Relaxed crystal structures

AgInZrTe4 (P4/nmm), relaxed in r2SCAN+rVV10:
{"group": "P4/nmm", "origin": 2, "cell": {"a": 5.741, "c": 12.482}, "sites": [["Ag", "2a", 0.75, 0.25, 0], ["In", "2c", 0.25, 0.25, 0.2043], ["Zr", "2b", 0.75, 0.25, 0.5], ["Te", "2c", 0.25, 0.25, 0.4772], ["Te", "2c", 0.25, 0.25, 0.979], ["Te", "4f", 0.75, 0.25, 0.2704]]}

AgInZrTe4 (P4122), relaxed in r2SCAN+rVV10:
{"group": "P4_122", "cell": {"a": 8.678, "c": 11.726}, "sites": [["In", "4a", 0, 0.2276, 0], ["Zr", "4b", 0.5, 0.2849, 0], ["Ag", "4c", 0.2345, 0.2345, 0.375], ["Te", "8d", 0.9751, 0.2677, 0.2453], ["Te", "8d", 0.5021, 0.2502, 0.244]]}

AgInZrTe4 (C2), relaxed in r2SCAN+rVV10:
{"group": "C2", "cell": {"a": 14.084, "b": 8.86, "c": 7.565, "beta": 106.55}, "sites": [["Zr", "2a", 0, 0.125, 0], ["Zr", "2b", 0, 0.8674, 0.5], ["Ag", "4c", 0.1617, 0.6213, 0.0882], ["In", "4c", 0.1655, 0.3746, 0.5961], ["Te", "4c", 0.1268, 0.0963, 0.7516], ["Te", "4c", 0.1205, 0.8909, 0.2423], ["Te", "4c", 0.13, 0.658, 0.7203], ["Te", "4c", 0.0997, 0.3651, 0.215]]}

AgInZrTe4 (P1), relaxed in r2SCAN+rVV10:
{"group": "P1", "cell": {"a": 7.987, "b": 7.999, "c": 28.663, "alpha": 92.02, "beta": 89.3, "gamma": 120.2}, "sites": [["Te", "1a", 0.3333, 0.6667, 0], ["Te", "1a", 0.8338, 0.6653, -0.0008], ["Te", "1a", 0.3359, 0.1656, -0.0007], ["Te", "1a", 0.8373, 0.1672, -0.0013], ["Zr", "1a", 0.0035, 0.0113, 0.0608], ["Zr", "1a", 0.5031, 0.0089, 0.0613], ["Zr", "1a", -0.0019, 0.5067, 0.0619], ["Zr", "1a", 0.5055, 0.5056, 0.061], ["Te", "1a", 0.6699, 0.3515, 0.1234], ["Te", "1a", 0.1701, 0.3489, 0.1228], ["Te", "1a", 0.6694, 0.8489, 0.1223], ["Te", "1a", 0.1726, 0.8496, 0.1227], ["Te", "1a", 0.3397, 0.6911, 0.2358], ["Te", "1a", 0.8497, 0.7068, 0.2397], ["Te", "1a", 0.3548, 0.1987, 0.2347], ["Te", "1a", 0.8265, 0.2076, 0.231], ["In", "1a", 0.0135, 0.0736, 0.2927], ["Zr", "1a", 0.5148, 0.0329, 0.2978], ["Zr", "1a", 0.0049, 0.5278, 0.2963], ["Zr", "1a", 0.5005, 0.528, 0.2969], ["Te", "1a", 0.6714, 0.3733, 0.3591], ["Te", "1a", 0.1856, 0.3972, 0.3625], ["Te", "1a", 0.6909, 0.8858, 0.3567], ["Te", "1a", 0.1747, 0.873, 0.3586], ["In", "1a", 0.2272, 0.799, 0.4543], ["Ag", "1a", 0.5495, 0.4565, 0.4555], ["Ag", "1a", -0.1308, 0.1147, 0.4501], ["Te", "1a", 0.5498, -0.2113, 0.4822], ["Te", "1a", 0.8856, 0.4591, 0.4805], ["Te", "1a", 0.209, 0.1325, 0.481], ["Ag", "1a", 0.5439, -0.1935, 0.5782], ["In", "1a", -0.1041, 0.4738, 0.5782], ["In", "1a", 0.2293, 0.1534, 0.5784], ["Te", "1a", -0.1117, -0.1854, 0.6116], ["Te", "1a", 0.225, 0.4833, 0.6154], ["Te", "1a", 0.5574, 0.1482, 0.6115], ["In", "1a", -0.0881, -0.1716, 0.7139], ["Ag", "1a", 0.2266, 0.5136, 0.7141], ["Ag", "1a", 0.5456, 0.1515, 0.7094], ["Te", "1a", 0.2365, -0.1593, 0.7481], ["Te", "1a", 0.558, 0.4964, 0.734], ["Te", "1a", -0.1093, 0.1656, 0.7317], ["Ag", "1a", 0.2189, -0.228, 0.8434], ["In", "1a", 0.5601, 0.5105, 0.8313], ["In", "1a", -0.1149, 0.1652, 0.8285], ["Te", "1a", 0.5836, -0.156, 0.874], ["Te", "1a", -0.1386, 0.4724, 0.8734], ["Te", "1a", 0.2225, 0.1897, 0.8682], ["Ag", "1a", 0.2146, 0.5031, 0.9113]]}

AgInZrTe4 (P1), relaxed in r2SCAN+rVV10:
{"group": "P1", "cell": {"a": 7.878, "b": 7.159, "c": 33.618, "alpha": 93.05, "beta": 88.17, "gamma": 89.93}, "sites": [["Te", "1a", 0.34, 0.25, 0], ["Te", "1a", 0.7276, 0.7312, -0.0153], ["Ag", "1a", 0.4408, 0.6162, 1.0228], ["In", "1a", 0.6339, 0.0655, 1.0175], ["Te", "1a", 0.8264, 0.2754, 0.0709], ["Te", "1a", 0.1556, 0.7487, 0.0654], ["Ag", "1a", 0.7926, 0.6622, 0.0622], ["In", "1a", 0.1624, 0.1401, 0.0682], ["Te", "1a", 0.3002, 0.2722, 0.1399], ["Te", "1a", 0.6398, 0.7786, 0.1348], ["In", "1a", 0.2991, 0.6605, 0.1369], ["Ag", "1a", 0.6364, 0.1657, 0.1362], ["Te", "1a", 0.7847, 0.2896, 0.2067], ["Te", "1a", 0.1319, 0.7958, 0.207], ["In", "1a", 0.7944, 0.6774, 0.2045], ["Ag", "1a", 0.1184, 0.1812, 0.208], ["Te", "1a", 0.284, 0.3134, 0.2754], ["Te", "1a", 0.6319, 0.8069, 0.2757], ["Ag", "1a", 0.2982, 0.6983, 0.2745], ["In", "1a", 0.6217, 0.1957, 0.2778], ["Te", "1a", 0.7754, 0.3318, 0.3475], ["Te", "1a", 0.1181, 0.8236, 0.3429], ["Ag", "1a", 0.7825, 0.7181, 0.3459], ["In", "1a", 0.1163, 0.2133, 0.3455], ["Te", "1a", 0.2591, 0.3378, 0.417], ["Te", "1a", 0.593, 0.8579, 0.4118], ["In", "1a", 0.2563, 0.7283, 0.4147], ["Ag", "1a", 0.6213, 0.2486, 0.4198], ["Te", "1a", 0.6833, 0.3603, 0.4971], ["Te", "1a", 0.0777, 0.8774, 0.4825], ["In", "1a", 0.7871, 0.6775, 0.4657], ["Ag", "1a", -0.029, 0.2299, 0.4587], ["Te", "1a", 0.252, 0.6862, 0.5892], ["Te", "1a", 0.7513, 0.6899, 0.5898], ["Te", "1a", -0.0028, 0.1873, 0.5893], ["Te", "1a", 0.4961, 0.1858, 0.59], ["Zr", "1a", 0.245, 0.0273, 0.6419], ["Zr", "1a", 0.7465, 0.0307, 0.642], ["Zr", "1a", -0.0113, 0.5292, 0.6414], ["Zr", "1a", 0.4877, 0.5293, 0.6419], ["Te", "1a", 0.2364, 0.3712, 0.6938], ["Te", "1a", 0.7372, 0.3727, 0.6938], ["Te", "1a", -0.0166, 0.8706, 0.694], ["Te", "1a", 0.4835, 0.8714, 0.694], ["Te", "1a", 0.2209, 0.724, 0.7894], ["Te", "1a", 0.7202, 0.7231, 0.7894], ["Te", "1a", -0.0265, 0.2244, 0.7893], ["Te", "1a", 0.4742, 0.225, 0.7893], ["Zr", "1a", 0.2117, 0.0676, 0.8412], ["Zr", "1a", 0.7107, 0.0647, 0.8414], ["Zr", "1a", -0.0303, 0.5669, 0.8414], ["Zr", "1a", 0.4692, 0.5667, 0.8418], ["Te", "1a", 0.2054, 0.4092, 0.8939], ["Te", "1a", 0.706, 0.4058, 0.8938], ["Te", "1a", -0.0388, -0.0906, 0.8934], ["Te", "1a", 0.4593, -0.0918, 0.8938]]}

AgInZrTe4 (Pm), relaxed in r2SCAN+rVV10:
{"group": "Pm", "cell": {"a": 6.703, "b": 4.233, "c": 31.729, "beta": 89.23}, "sites": [["Zr", "1a", 0, 0, 0], ["Zr", "1b", -0.0007, 0.5, 0.1083], ["Zr", "1a", -0.0117, 0, 0.2156], ["Zr", "1b", -0.0031, 0.5, 0.3227], ["Te", "1b", 0.2604, 0.5, 0.0386], ["Te", "1a", 0.2554, 0, 0.1469], ["Te", "1b", 0.249, 0.5, 0.2525], ["Te", "1a", 0.2222, 0, 0.3629], ["Te", "1b", 0.7295, 0.5, 0.9784], ["Te", "1a", 0.7445, 0, 0.0784], ["Te", "1b", 0.733, 0.5, 0.1853], ["Te", "1a", 0.7359, 0, 0.2956], ["Te", "1b", 0.7765, 0.5, 0.4117], ["Te", "1a", 0.2641, 0, 0.4963], ["Te", "1b", 0.7822, 0.5, 0.5592], ["Te", "1a", 0.2665, 0, 0.6381], ["Te", "1b", 0.7803, 0.5, 0.7048], ["Te", "1a", 0.2639, 0, 0.7811], ["Te", "1b", 0.7818, 0.5, 0.8508], ["Te", "1a", 0.2898, 0, 0.9283], ["In", "1a", 0.5119, 0, 0.4258], ["Ag", "1b", 0.9989, 0.5, 0.4836], ["In", "1a", 0.5139, 0, 0.5671], ["Ag", "1b", 1.001, 0.5, 0.6309], ["In", "1a", 0.5115, 0, 0.7097], ["Ag", "1b", 0.9963, 0.5, 0.7769], ["In", "1a", 0.5114, 0, 0.8522], ["Ag", "1b", 0.032, 0.5, 0.9215]]}

AgInZrTe4 (Pm), no spin, relaxed in r2SCAN+rVV10:
{"group": "Pm", "cell": {"a": 6.759, "b": 4.228, "c": 31.721, "beta": 89.99}, "sites": [["Zr", "1a", 0, 0, 0], ["Zr", "1b", 0.0215, 0.5, 0.1066], ["Zr", "1a", 0.0164, 0, 0.2141], ["Zr", "1b", 0.0455, 0.5, 0.3199], ["Te", "1b", 0.2639, 0.5, 0.0279], ["Te", "1a", 0.2747, 0, 0.137], ["Te", "1b", 0.2786, 0.5, 0.2421], ["Te", "1a", 0.2849, 0, 0.3486], ["Te", "1b", 0.7496, 0.5, 0.9613], ["Te", "1a", 0.756, 0, 0.0699], ["Te", "1b", 0.7603, 0.5, 0.176], ["Te", "1a", 0.7706, 0, 0.2862], ["Te", "1b", 0.8055, 0.5, 0.3979], ["Te", "1a", 0.3011, 0, 0.4799], ["Te", "1b", 0.7899, 0.5, 0.543], ["Te", "1a", 0.2959, 0, 0.622], ["Te", "1b", 0.7787, 0.5, 0.6855], ["Te", "1a", 0.2865, 0, 0.7666], ["Te", "1b", 0.7659, 0.5, 0.8261], ["Te", "1a", 0.2759, 0, 0.9145], ["Ag", "1a", 0.5594, 0, 0.4144], ["In", "1b", 1.0372, 0.5, 0.4701], ["Ag", "1a", 0.5296, 0, 0.5522], ["In", "1b", 1.0305, 0.5, 0.614], ["Ag", "1a", 0.5155, 0, 0.6958], ["In", "1b", 1.0217, 0.5, 0.7558], ["Ag", "1a", 0.5055, 0, 0.8416], ["In", "1b", 0.0204, 0.5, 0.8943]]}

AgInZrTe4 (Cm), relaxed in r2SCAN+rVV10:
{"group": "Cm", "cell": {"a": 174.856, "b": 4.233, "c": 6.742, "beta": 90.4}, "sites": [["Zr", "2a", 0, 0, 0], ["Zr", "2a", 0.5191, 0, 0.0202], ["Zr", "2a", 0.0382, 0, 0.012], ["Zr", "2a", 0.5574, 0, 0.0014], ["Zr", "2a", 0.0768, 0, -0.0097], ["Zr", "2a", 0.5962, 0, -0.0199], ["Zr", "2a", 0.1156, 0, -0.0296], ["Zr", "2a", 0.6351, 0, -0.0389], ["Zr", "2a", 0.1547, 0, -0.0465], ["Zr", "2a", 0.6743, 0, -0.0478], ["Zr", "2a", 0.1936, 0, -0.0137], ["Te", "2a", 0.5051, 0, 0.2655], ["Te", "2a", 0.0249, 0, 0.2751], ["Te", "2a", 0.5443, 0, 0.2667], ["Te", "2a", 0.0637, 0, 0.2553], ["Te", "2a", 0.5831, 0, 0.2441], ["Te", "2a", 0.1026, 0, 0.2337], ["Te", "2a", 0.622, 0, 0.224], ["Te", "2a", 0.1415, 0, 0.2152], ["Te", "2a", 0.6608, 0, 0.2091], ["Te", "2a", 0.1798, 0, 0.217], ["Te", "2a", 0.6991, 0, 0.2279], ["Te", "2a", 0.4929, 0, 0.7479], ["Te", "2a", 0.0125, 0, 0.7532], ["Te", "2a", 0.5315, 0, 0.754], ["Te", "2a", 0.0508, 0, 0.7452], ["Te", "2a", 0.5702, 0, 0.7354], ["Te", "2a", 0.0896, 0, 0.7257], ["Te", "2a", 0.6091, 0, 0.7163], ["Te", "2a", 0.1286, 0, 0.7072], ["Te", "2a", 0.6481, 0, 0.699], ["Te", "2a", 0.1677, 0, 0.6967], ["Te", "2a", 0.6878, 0, 0.7124], ["Te", "2a", 0.2083, 0, 0.7583], ["Te", "2a", 0.2348, 0, 0.7508], ["Te", "2a", 0.261, 0, 0.7515], ["Te", "2a", 0.2871, 0, 0.7545], ["Te", "2a", 0.3132, 0, 0.7586], ["Te", "2a", 0.3392, 0, 0.7625], ["Te", "2a", 0.3653, 0, 0.766], ["Te", "2a", 0.3913, 0, 0.769], ["Te", "2a", 0.4172, 0, 0.7705], ["Te", "2a", 0.4429, 0, 0.7676], ["Te", "2a", 0.4684, 0, 0.7607], ["Te", "2a", 0.7228, 0, 0.2572], ["Te", "2a", 0.7484, 0, 0.26], ["Te", "2a", 0.7743, 0, 0.2633], ["Te", "2a", 0.8003, 0, 0.2676], ["Te", "2a", 0.8264, 0, 0.272], ["Te", "2a", 0.8524, 0, 0.276], ["Te", "2a", 0.8785, 0, 0.2796], ["Te", "2a", 0.9047, 0, 0.283], ["Te", "2a", 0.9309, 0, 0.2842], ["Te", "2a", 0.9574, 0, 0.2802], ["Te", "2a", 0.9844, 0, 0.2754], ["Ag", "2a", 0.7108, 0, 0.511], ["Ag", "2a", 0.7357, 0, 0.4899], ["Ag", "2a", 0.7614, 0, 0.4882], ["Ag", "2a", 0.7874, 0, 0.4904], ["Ag", "2a", 0.8134, 0, 0.4941], ["Ag", "2a", 0.8394, 0, 0.4979], ["Ag", "2a", 0.8655, 0, 0.5011], ["Ag", "2a", 0.8917, 0, 0.5039], ["Ag", "2a", 0.9179, 0, 0.505], ["Ag", "2a", 0.9444, 0, 0.5024], ["Ag", "2a", 0.9711, 0, 0.4993], ["In", "2a", 0.2215, 0, -0.0092], ["In", "2a", 0.2478, 0, -0.0072], ["In", "2a", 0.274, 0, -0.0041], ["In", "2a", 0.3001, 0, 0.0001], ["In", "2a", 0.3262, 0, 0.0045], ["In", "2a", 0.3522, 0, 0.0084], ["In", "2a", 0.3782, 0, 0.012], ["In", "2a", 0.4042, 0, 0.0153], ["In", "2a", 0.4301, 0, 0.0167], ["In", "2a", 0.4558, 0, 0.0136], ["In", "2a", 0.4809, 0, 0.0179]]}

AgInZrTe4 (P1), relaxed in r2SCAN+rVV10:
{"group": "P1", "cell": {"a": 6.804, "b": 6.734, "c": 19.397, "alpha": 89.43, "beta": 89.64, "gamma": 85.71}, "sites": [["Zr", "1a", 0, 0, 0], ["Zr", "1a", 0.5003, 0.0042, 0.1049], ["Zr", "1a", 0.0021, -0.0031, 0.2111], ["Zr", "1a", 0.502, -0.0055, 0.3138], ["Te", "1a", 0.3013, 0.2828, 0.0162], ["Te", "1a", 0.7093, 0.7232, 0.0163], ["Te", "1a", 0.8229, 0.2585, 0.1092], ["Te", "1a", 0.1891, 0.7421, 0.1098], ["Te", "1a", 0.315, 0.2597, 0.2187], ["Te", "1a", 0.6904, 0.7356, 0.218], ["Te", "1a", 0.797, 0.2602, 0.3143], ["Te", "1a", 0.2055, 0.7314, 0.3156], ["In", "1a", -0.0003, 0.4909, 0.4031], ["Te", "1a", 0.2933, 0.2053, 0.4477], ["Te", "1a", 0.7052, 0.7752, 0.4478], ["In", "1a", -0.0028, -0.0132, 0.5176], ["Ag", "1a", 0.4835, 0.4941, 0.5227], ["Te", "1a", 0.765, 0.2579, 0.5962], ["Te", "1a", 0.2425, 0.7456, 0.6032], ["Ag", "1a", 0.5071, 0.0244, 0.6655], ["In", "1a", 0.0063, 0.4901, 0.6803], ["Te", "1a", 0.2434, 0.2137, 0.7558], ["Te", "1a", 0.6968, 0.7163, 0.745], ["Ag", "1a", -0.1152, -0.0917, 0.8438], ["In", "1a", 0.4774, 0.454, 0.8326], ["Te", "1a", 0.833, 0.2899, 0.8949], ["Te", "1a", 0.2466, 0.7733, 0.8952], ["Ag", "1a", 0.5423, 1.0277, 0.9343]]}

AgInZrTe4 (Cm), relaxed in r2SCAN+rVV10:
{"group": "Cm", "cell": {"a": 15.843, "b": 4.051, "c": 7.573, "beta": 117.59}, "sites": [["In", "2a", 0, 0, 0], ["Zr", "2a", 0.5701, 0, 0.6315], ["Te", "2a", 0.1722, 0, 0.5352], ["Te", "2a", 0.6564, 0, 1.059], ["Te", "2a", 0.9217, 0, 0.5854], ["Te", "2a", 0.4337, 0, 0.1738], ["Ag", "2a", 0.2421, 0, 0.9352]]}

AgInZrTe4 (C2/m), relaxed in r2SCAN+rVV10:
{"group": "C2/m", "cell": {"a": 14.161, "b": 4.27, "c": 15.045, "beta": 105.28}, "sites": [["Ag", "4i", 0.0782, 0, 0.0785], ["In", "4i", 0.4448, 0, 0.1914], ["Zr", "4i", 0.7624, 0, 0.3893], ["Te", "4i", 0.8567, 0, 0.0792], ["Te", "4i", 0.6454, 0, 0.1993], ["Te", "4i", 0.3948, 0, 0.3611], ["Te", "4i", 0.1333, 0, 0.4186]]}

AgInZrTe4 (Pnma), relaxed in r2SCAN+rVV10:
{"group": "Pnma", "cell": {"a": 28.56, "b": 4.294, "c": 6.938}, "sites": [["Ag", "4c", 0.156, 0.25, 0.0167], ["In", "4c", 0.0507, 0.25, 0.572], ["Zr", "4c", 0.3158, 0.25, 0.8445], ["Te", "4c", 0.1477, 0.25, 0.6114], ["Te", "4c", 0.2421, 0.25, 0.188], ["Te", "4c", 0.3973, 0.25, 0.6384], ["Te", "4c", 0.4944, 0.25, 0.266]]}
